Relaxed structures from a DFT study of an In dangling bond (backed by two P and one O) near the interface of HfO2 on In-terminated InP(001)

They can include metastable forms and reference structures, such as a clean host or a free molecule. Learned potentials proposed many of the starting structures, and made any amorphous part.

A reaction's end (H3Hf40In48O91P40, charge +1), relaxed in r2SCAN:
222
Lattice="11.8136 0 0 0 11.8136 0 -0.8021 0.7051 27.9106" pbc="T T T"
In 9.157 5.576 0.143
In 5.128 9.056 0.123
O 1.339 1.616 0.223
In 11.695 8.811 0.236
H 9.146 10.487 0.239
In 9.048 0.371 0.492
In 11.578 3.147 0.725
H 7.071 11.223 0.955
In 2.749 0.104 1.111
P 7.157 4.513 1.482
P 10.046 7.481 1.621
P 1.329 4.848 1.679
P 3.917 7.467 1.665
P 4.312 1.902 1.832
P 6.633 10.271 1.899
P 1.04 10.361 1.971
P 10.085 1.768 2.214
In 5.622 6.048 2.996
In 8.533 8.971 3.119
In 2.646 3.324 3.232
In 11.539 6.073 3.227
In 5.495 0.218 3.399
In 8.38 3.235 3.358
In 2.611 8.902 3.352
In 11.537 0.13 3.495
P 7.028 7.519 4.598
P 1.256 1.717 4.736
P 4.198 4.699 4.69
P 9.984 4.663 4.731
P 9.939 10.424 4.72
P 7.035 1.649 4.812
P 1.106 7.512 4.816
P 4.03 10.489 4.791
In 11.476 3.136 6.179
In 5.552 3.174 6.23
In 2.672 6.081 6.224
In 8.493 6.115 6.201
In 5.591 8.995 6.174
In 11.447 9.021 6.248
In 8.54 11.951 6.231
In 2.607 0.196 6.282
P 1.143 4.616 7.648
P 10.036 1.618 7.672
P 4.094 1.696 7.701
P 7.039 4.628 7.705
P 4.109 7.572 7.705
P 9.973 7.553 7.696
P 1.102 10.525 7.707
P 7.071 10.456 7.668
In 8.541 3.109 9.126
In 11.488 6.091 9.145
In 5.6 11.987 9.082
In 2.593 3.172 9.159
In 5.558 6.09 9.214
In 2.591 9.04 9.172
In 8.54 9.015 9.208
In 11.469 11.975 9.241
P 7.069 1.604 10.584
P 1.137 1.713 10.647
P 10.017 4.591 10.58
P 4.113 10.555 10.554
P 4.001 4.664 10.681
P 7.069 7.54 10.675
P 1.105 7.574 10.658
P 10.054 10.419 10.717
In 5.52 3.086 11.97
In 5.568 9.091 12.038
In 2.667 12.043 12.025
In -0.271 3.261 12.131
In 8.566 6.012 12.113
In 8.526 11.909 12.081
In 2.501 6.138 12.235
In -0.347 8.915 12.321
P 9.994 1.692 13.43
P 6.979 4.518 13.442
P 1.306 10.539 13.512
P 4.144 1.65 13.593
P 4.087 7.716 13.554
P 7.019 10.495 13.589
P 9.976 7.332 13.74
P 0.937 4.78 13.782
In 2.817 3.44 14.745
In 11.36 11.881 14.696
In 8.317 2.912 14.847
In 5.614 6.138 14.791
In 8.398 8.893 14.995
In 2.957 9.393 15.099
In 5.758 12.124 15.08
O 10.179 10.201 15.168
O 3.982 5.077 15.594
In 11.019 6.012 15.778
O 7.228 1.5 15.931
O 9.499 4.331 15.885
O 7.088 7.178 15.88
O 4.467 10.634 16.026
H 2.129 8.966 16.543
O -0.392 7.949 16.725
O 2.505 3.092 16.801
O -0.184 11.834 16.76
Hf 10.713 9.87 17.045
O 0.955 5.657 17.134
O 8.617 9.053 17.153
Hf 3.129 5.125 17.427
O 5.06 1.171 17.591
O 6.997 3.639 17.687
Hf 8.93 4.102 17.783
O 2.999 7.131 17.847
O 6.818 11.252 17.779
O 9.112 2.06 17.907
O 10.265 5.776 17.928
Hf 7.191 7.413 17.863
O -0.035 2.828 17.965
Hf 4.837 10.872 17.956
Hf 7.106 1.533 18.135
Hf 3.391 2.03 18.233
Hf 0.978 7.562 18.225
O 4.393 3.869 18.348
O 5.824 8.819 18.266
O 0.583 9.555 18.35
O 9.75 11.143 18.309
Hf 10.928 1.087 18.376
O 5.467 6.322 18.354
O 2.93 11.797 18.426
Hf 0.074 4.559 18.801
O 7.847 5.617 18.932
Hf 8.108 10.192 19.014
O 2.044 4.871 19.212
Hf 5.988 4.575 19.429
Hf 4.25 7.678 19.415
O 8.507 7.995 19.397
O 3.988 9.788 19.536
O 9.928 4.157 19.604
O 0.451 11.907 19.619
Hf 1.871 10.449 19.673
O 6.299 2.599 19.834
O -0.206 6.875 19.89
O 7.729 12.283 19.888
Hf 9.522 6.347 20.002
O 2.147 8.196 19.951
O 3.079 2.49 20.152
O 10.398 1.503 20.519
O 4.152 5.637 20.506
O 6.806 9.826 20.622
O 9.509 10.149 20.601
O 5.006 12.122 20.657
O 0.316 4.067 20.794
Hf 2.326 4.314 21.16
Hf 10.963 11.485 21.255
Hf 6.773 1.411 21.388
O 4.854 8.016 21.385
O 0.55 9.902 21.359
Hf 4.981 10.232 21.42
Hf 10.249 3.3 21.465
O 6.498 5.015 21.476
O 2.836 11.095 21.497
Hf 3.383 1.263 21.747
O 9.31 5.232 21.725
Hf 0.983 7.799 21.702
O 8.241 2.753 22.043
Hf 8.222 9.9 22.109
O 1.986 2.692 22.323
Hf 5.02 6.151 22.32
O 1.823 5.992 22.364
O 5.005 2.105 22.523
O 8.225 7.976 22.49
O 6.735 11.417 22.599
O 0.46 12.278 22.614
O 9.688 11.211 22.846
O -0.473 7.725 22.936
O 2.305 8.758 22.989
O 3.916 4.546 23.058
Hf 7.863 4.631 23.135
O -0.608 3.399 23.264
Hf 1.635 10.692 23.267
O 4.626 10.218 23.41
O 2.771 0.774 23.768
Hf 0.779 2.074 23.908
O 6.529 6.081 23.853
O 4.034 6.801 24.136
O 6.53 3.311 24.3
O 9.102 5.945 24.309
O 8.049 9.843 24.258
O -0.041 10.025 24.331
Hf 4.58 3.009 24.374
Hf 2.225 5.671 24.396
Hf 8.057 7.745 24.469
O 8.944 3.43 24.575
Hf 6.272 10.887 24.597
O 10.883 0.891 24.742
O 2.22 3.583 24.693
O 5.994 8.479 24.747
Hf 3.74 8.814 24.737
O 0.19 5.889 24.801
Hf 9.882 10.792 24.813
Hf -0.11 8.034 24.896
O 5.297 0.94 24.952
Hf 10.438 4.644 25.146
O 2.478 10.374 25.121
O 7.989 12.043 25.244
O 1.97 7.593 25.295
O 9.805 8.578 25.385
Hf 7.743 2.154 25.529
Hf 5.502 6.566 25.703
Hf 3.447 12.089 25.771
O 1.459 1.207 25.926
O -0.05 3.22 25.857
O 4.973 4.637 25.955
O 4.864 10.455 26.084
O 3.741 2.374 26.404
O 7.35 6.888 26.38
Hf -0.575 1.187 26.621
Hf 1.871 3.258 26.683
O 2.24 5.213 26.698
O 4.199 7.843 26.662
O 10.566 11.101 26.812
O 9.431 2.04 26.9
O 9.819 5.037 27.113
O 0.187 8.19 27.06
O 6.787 2.278 27.314
In 1.943 7.122 27.519
O 3.137 11.531 27.725
In 5.142 3.488 27.793

A reaction's end (H3Hf40In48O91P40, charge +1), relaxed in HSE06:
222
Lattice="11.8136 0 0 0 11.8136 0 -0.8021 0.7051 27.9106" pbc="T T T"
H 9.435 10.393 0.09
O 1.471 1.438 0.246
In 8.986 5.577 0.239
In 5.25 9.336 0.249
In 8.747 0.138 0.593
In 11.561 3.154 0.56
H 0.651 10.02 1.125
In 2.867 0.189 1.235
P 7.124 4.455 1.574
P 1.364 4.798 1.604
P 4.055 7.549 1.604
P 9.999 7.468 1.666
P 6.926 10.563 1.775
P 4.427 1.957 1.926
P 10.065 1.724 2.042
P 1.23 10.511 2.314
In 5.655 6.063 3.019
In 8.462 9.035 3.121
In 2.668 3.344 3.23
In 11.608 6.05 3.163
In 5.655 0.211 3.393
In 8.486 3.182 3.355
In 2.763 8.801 3.405
In 11.446 0.281 3.549
P 7.063 7.518 4.62
P 4.209 4.719 4.696
P 10.053 4.668 4.704
P 9.952 10.437 4.724
P 1.282 1.757 4.758
P 1.147 7.478 4.797
P 4.12 10.502 4.771
P 7.11 1.667 4.853
In 2.654 0.191 6.246
In 5.589 3.187 6.215
In 11.517 3.168 6.201
In 2.693 6.073 6.247
In 8.547 6.105 6.179
In 5.634 9.001 6.185
In 11.489 9.026 6.207
In 8.577 11.946 6.263
P 10.079 1.628 7.677
P 4.126 1.697 7.676
P 1.174 4.624 7.681
P 7.081 4.633 7.69
P 4.139 7.577 7.703
P 10.02 7.555 7.67
P 1.146 10.52 7.675
P 7.102 10.454 7.688
In 8.569 3.109 9.116
In 11.506 6.099 9.148
In 5.616 11.988 9.072
In 2.629 3.156 9.152
In 5.594 6.089 9.192
In 2.617 9.04 9.159
In 8.582 9 9.192
In 11.511 11.965 9.215
P 4.133 10.553 10.546
P 7.093 1.601 10.566
P 1.164 1.701 10.633
P 10.04 4.589 10.578
P 4.037 4.661 10.656
P 7.107 7.53 10.657
P 1.13 7.576 10.65
P 10.092 10.41 10.696
In 5.547 3.084 11.944
In 5.596 9.077 12.005
In 8.552 11.899 12.043
In 2.679 12.031 12.014
In -0.249 3.244 12.114
In 8.58 5.997 12.107
In 2.523 6.123 12.204
In -0.326 8.902 12.307
P 10.003 1.678 13.411
P 6.994 4.504 13.432
P 4.112 7.704 13.516
P 1.312 10.534 13.504
P 4.166 1.647 13.557
P 7.052 10.474 13.553
P 9.983 7.322 13.738
P 0.964 4.767 13.753
In 2.841 3.428 14.718
In 11.347 11.853 14.68
In 8.319 2.883 14.833
In 5.616 6.12 14.767
In 8.401 8.876 14.995
In 5.782 12.108 15.012
In 2.987 9.387 15.055
O 10.172 10.179 15.167
O 3.988 5.069 15.586
In 10.992 5.999 15.776
O 7.201 1.496 15.919
O 9.472 4.306 15.886
O 7.064 7.153 15.889
O 4.484 10.649 15.98
H 2.192 8.919 16.505
O -0.415 7.933 16.729
O -0.233 11.832 16.74
O 2.509 3.066 16.771
Hf 10.702 9.859 17.044
O 0.925 5.643 17.124
O 8.601 9.052 17.152
Hf 3.09 5.089 17.399
O 5.057 1.15 17.623
O 6.98 3.61 17.723
Hf 8.91 4.078 17.786
O 2.986 7.087 17.849
O 6.81 11.234 17.799
O 9.088 2.036 17.902
O -0.073 2.83 17.944
O 10.239 5.749 17.92
Hf 7.165 7.399 17.867
Hf 4.83 10.854 17.919
Hf 7.086 1.513 18.15
Hf 3.385 2.014 18.225
Hf 0.969 7.55 18.207
O 5.781 8.805 18.231
O 4.376 3.867 18.34
O 0.601 9.547 18.305
Hf 10.907 1.088 18.36
O 5.472 6.327 18.442
O 9.764 11.11 18.352
O 2.927 11.78 18.395
Hf 0.046 4.55 18.797
O 7.832 5.594 18.929
Hf 8.1 10.175 19.03
O 2.02 4.828 19.188
Hf 4.228 7.689 19.406
O 8.483 7.97 19.388
Hf 5.964 4.549 19.458
O 3.982 9.787 19.527
O 9.906 4.15 19.611
Hf 1.86 10.449 19.649
O 0.435 11.898 19.593
O 6.291 2.575 19.865
O -0.221 6.852 19.862
O 2.129 8.191 19.931
O 7.72 12.263 19.908
Hf 9.5 6.319 19.988
O 3.071 2.453 20.141
O 10.391 1.504 20.505
O 4.119 5.526 20.569
O 6.788 9.799 20.63
O 9.482 10.09 20.624
O 5.013 12.109 20.708
O 0.295 4.054 20.787
Hf 2.3 4.298 21.136
Hf 10.924 11.462 21.199
O 0.53 9.89 21.313
Hf 6.776 1.398 21.415
O 4.82 7.972 21.366
Hf 4.963 10.21 21.429
Hf 10.233 3.293 21.486
O 6.482 5.012 21.512
O 2.822 11.095 21.47
O 9.303 5.232 21.738
Hf 0.964 7.785 21.685
Hf 3.409 1.259 21.754
O 8.239 2.76 22.066
Hf 8.192 9.89 22.132
O 2.009 2.685 22.311
O 1.83 5.98 22.34
Hf 4.979 6.124 22.348
O 5.02 2.122 22.539
O 8.154 7.984 22.551
O 6.701 11.375 22.62
O 0.4 12.244 22.57
O 9.635 11.271 22.804
O -0.488 7.727 22.925
O 2.254 8.749 22.967
O 3.906 4.533 23.227
Hf 7.86 4.65 23.156
Hf 1.607 10.675 23.211
O -0.627 3.365 23.288
O 4.593 10.179 23.413
O 2.705 0.728 23.715
Hf 0.765 2.025 23.824
O 6.498 6.085 23.884
O 4.018 6.83 24.135
O 6.595 3.269 24.344
O 9.053 6.006 24.345
O 8.083 9.858 24.29
O -0.114 10.043 24.264
Hf 4.682 2.997 24.428
Hf 2.189 5.675 24.399
Hf 7.99 7.776 24.527
O 8.974 3.493 24.611
Hf 6.231 10.866 24.612
O 1.907 3.641 24.693
O 10.805 0.975 24.774
O 0.145 5.928 24.801
O 5.99 8.529 24.791
Hf 3.7 8.823 24.792
Hf 9.884 10.918 24.761
O 5.182 0.883 24.923
Hf -0.077 8.056 24.873
O 2.405 10.384 25.095
Hf 10.377 4.752 25.233
O 7.932 12.061 25.224
O 1.934 7.621 25.251
Hf 7.862 2.161 25.621
O 9.802 8.601 25.56
Hf 5.45 6.544 25.721
Hf 3.36 12.101 25.738
O 1.349 1.325 25.794
O 5.043 4.606 26.033
O 4.777 10.449 26.096
O 3.67 2.408 26.334
O -0.257 3.425 26.319
O 7.275 6.946 26.436
O 2.293 5.253 26.635
O 4.131 7.782 26.633
Hf -0.592 1.189 26.687
Hf 1.809 3.302 26.667
O 10.702 11.064 26.783
O 9.389 1.94 26.984
O 0.196 8.135 27.032
O 9.658 5.156 27.155
O 6.734 2.237 27.29
In 1.993 7.154 27.513
In 10.351 9.17 27.618
O 3.076 11.618 27.718
In 5.139 3.45 27.833

A reaction's end (H3Hf40In48O91P40, charge +1), relaxed in HSE06:
222
Lattice="11.8136 0 0 0 11.8136 0 -0.8021 0.7051 27.9106" pbc="T T T"
In 9.085 5.681 0.178
In 5.314 9.367 0.238
O 1.433 1.464 0.265
In 0.026 8.801 0.286
In 11.649 3.273 0.566
In 8.623 0.668 0.74
H 9.831 10.368 1.09
In 2.802 0.139 1.207
H 10.426 10.749 1.344
P 7.18 4.544 1.537
P 1.445 4.88 1.643
P 10.118 7.509 1.647
P 4.112 7.611 1.615
P 7.155 10.59 1.638
P 4.4 1.922 1.88
P 1.143 10.345 2.052
P 10.226 1.893 2.163
In 5.705 6.114 3.009
In 8.592 9.014 3.141
In 2.728 3.364 3.228
In 11.644 6.1 3.2
In 5.773 0.232 3.283
In 8.525 3.318 3.381
In 2.772 8.92 3.373
In 11.601 0.189 3.485
P 7.113 7.56 4.614
P 1.338 1.756 4.721
P 4.269 4.749 4.682
P 10.022 10.472 4.722
P 4.229 10.557 4.703
P 7.168 1.704 4.799
P 10.11 4.732 4.754
P 1.221 7.535 4.795
In 2.746 0.223 6.206
In 8.627 0.174 6.235
In 5.641 3.207 6.192
In 11.567 3.164 6.183
In 2.747 6.104 6.231
In 8.591 6.163 6.204
In 5.682 9.04 6.169
In 11.553 9.056 6.212
P 10.121 1.649 7.67
P 4.183 1.727 7.667
P 1.22 4.643 7.654
P 7.125 4.656 7.677
P 4.189 7.61 7.688
P 10.073 7.602 7.682
P 7.152 10.493 7.669
P 1.222 10.561 7.651
In 8.609 3.131 9.11
In 2.668 3.179 9.138
In 11.548 6.11 9.138
In 5.659 12.009 9.068
In 5.632 6.11 9.18
In 8.617 9.038 9.192
In 2.66 9.062 9.151
In -0.251 11.982 9.199
P 4.169 10.575 10.542
P 7.132 1.623 10.563
P 1.2 1.724 10.621
P 10.075 4.609 10.573
P 4.073 4.683 10.644
P 1.165 7.597 10.639
P 7.141 7.553 10.646
P 10.133 10.44 10.692
In 5.573 3.099 11.937
In 5.62 9.087 12.002
In 8.586 11.918 12.046
In 2.703 12.048 12.008
In -0.221 3.255 12.111
In 8.601 6.01 12.102
In 2.55 6.135 12.194
In -0.301 8.913 12.302
P 10.03 1.694 13.423
P 7.01 4.521 13.432
P 4.188 1.663 13.55
P 4.131 7.715 13.511
P 7.076 10.486 13.547
P 1.326 10.555 13.498
P 0.988 4.784 13.744
P 10.002 7.331 13.736
In 2.855 3.436 14.715
In 11.361 11.857 14.699
In 8.326 2.89 14.833
In 5.612 6.12 14.776
In 8.405 8.874 14.993
In 2.987 9.391 15.048
In 5.786 12.104 15.01
O 10.183 10.179 15.168
O 3.982 5.08 15.603
In 10.979 6.001 15.789
O 7.194 1.507 15.914
O 9.473 4.312 15.9
O 7.064 7.152 15.889
O 4.473 10.661 15.976
H 2.186 8.924 16.494
O -0.437 7.924 16.744
O 2.49 3.066 16.764
O -0.239 11.832 16.761
O 0.893 5.628 17.139
O 8.585 9.052 17.146
Hf 10.686 9.859 17.051
Hf 3.054 5.085 17.406
O 5.025 1.157 17.626
O 6.954 3.619 17.713
Hf 8.884 4.085 17.795
O 6.781 11.241 17.782
O 9.071 2.046 17.911
O 10.219 5.749 17.95
O 2.948 7.084 17.857
Hf 7.146 7.404 17.868
Hf 4.802 10.86 17.92
O -0.061 2.806 17.986
Hf 7.062 1.519 18.138
Hf 3.35 2.013 18.23
Hf 0.933 7.537 18.235
O 5.765 8.811 18.231
O 4.34 3.865 18.346
O 0.578 9.537 18.316
O 9.725 11.116 18.329
Hf 10.881 1.077 18.384
O 5.449 6.329 18.429
O 2.895 11.78 18.406
Hf 0.02 4.535 18.821
O 7.807 5.596 18.938
Hf 8.066 10.184 19.021
O 1.989 4.829 19.211
Hf 5.935 4.55 19.448
Hf 4.202 7.679 19.407
O 8.464 7.974 19.387
O 3.953 9.781 19.525
O 9.879 4.129 19.619
O 0.398 11.879 19.618
Hf 1.832 10.439 19.664
O 6.263 2.576 19.852
O -0.251 6.854 19.893
O 2.103 8.188 19.944
O 7.684 12.264 19.891
Hf 9.469 6.32 20.003
O 3.037 2.457 20.151
O 10.362 1.488 20.538
O 4.087 5.555 20.549
O 6.761 9.802 20.625
O 9.45 10.12 20.611
O 4.973 12.103 20.695
O 0.259 4.052 20.818
Hf 2.272 4.287 21.164
Hf 10.9 11.448 21.241
O 0.504 9.88 21.343
Hf 6.731 1.386 21.399
O 4.806 7.973 21.365
Hf 4.935 10.208 21.421
Hf 10.204 3.285 21.495
O 6.441 4.985 21.499
O 2.786 11.089 21.482
O 9.261 5.203 21.735
Hf 0.946 7.782 21.708
Hf 3.355 1.248 21.754
O 8.204 2.732 22.074
Hf 8.175 9.879 22.127
O 1.942 2.658 22.319
Hf 4.947 6.12 22.333
O 1.787 5.972 22.357
O 4.971 2.099 22.532
O 8.173 7.963 22.51
O 6.69 11.383 22.611
O 0.378 12.229 22.612
O 9.649 11.178 22.86
O -0.484 7.726 22.961
O 2.265 8.753 22.97
Hf 7.806 4.604 23.148
O 3.838 4.511 23.163
O 11.119 3.361 23.344
Hf 1.587 10.661 23.251
O 4.565 10.194 23.404
O 2.691 0.74 23.744
Hf 0.714 1.996 23.865
O 6.471 6.064 23.852
O 3.989 6.802 24.113
O 6.516 3.267 24.309
O 9.018 5.929 24.309
O 8.014 9.825 24.269
O -0.093 10.033 24.345
Hf 4.6 2.994 24.4
Hf 2.151 5.668 24.408
Hf 8.012 7.741 24.489
Hf 6.212 10.84 24.6
O 8.889 3.418 24.669
O 1.853 3.626 24.698
O 10.759 0.926 24.824
O 0.113 5.908 24.835
O 5.945 8.496 24.754
Hf 3.681 8.802 24.762
Hf 9.837 10.785 24.84
Hf -0.141 8.042 24.924
O 5.207 0.907 24.955
O 2.416 10.376 25.117
Hf 10.354 4.687 25.178
O 1.925 7.591 25.248
O 7.884 11.984 25.283
O 9.767 8.56 25.4
Hf 7.717 2.104 25.584
Hf 5.451 6.559 25.684
Hf 3.369 12.098 25.747
O 1.301 1.282 25.833
O 4.945 4.633 25.964
O 4.786 10.439 26.087
O 3.623 2.409 26.308
O -0.336 3.362 26.324
O 7.28 6.933 26.394
O 4.118 7.761 26.619
Hf -0.688 1.18 26.715
Hf 1.766 3.263 26.672
O 2.25 5.214 26.679
O 10.549 11.053 26.855
O 9.213 1.8 27.048
O 9.695 5.168 27.131
O 0.273 8.195 27.076
O 6.635 2.426 27.269
In 2.071 7.162 27.497
O 3.145 11.645 27.729
In 5.019 3.606 27.816
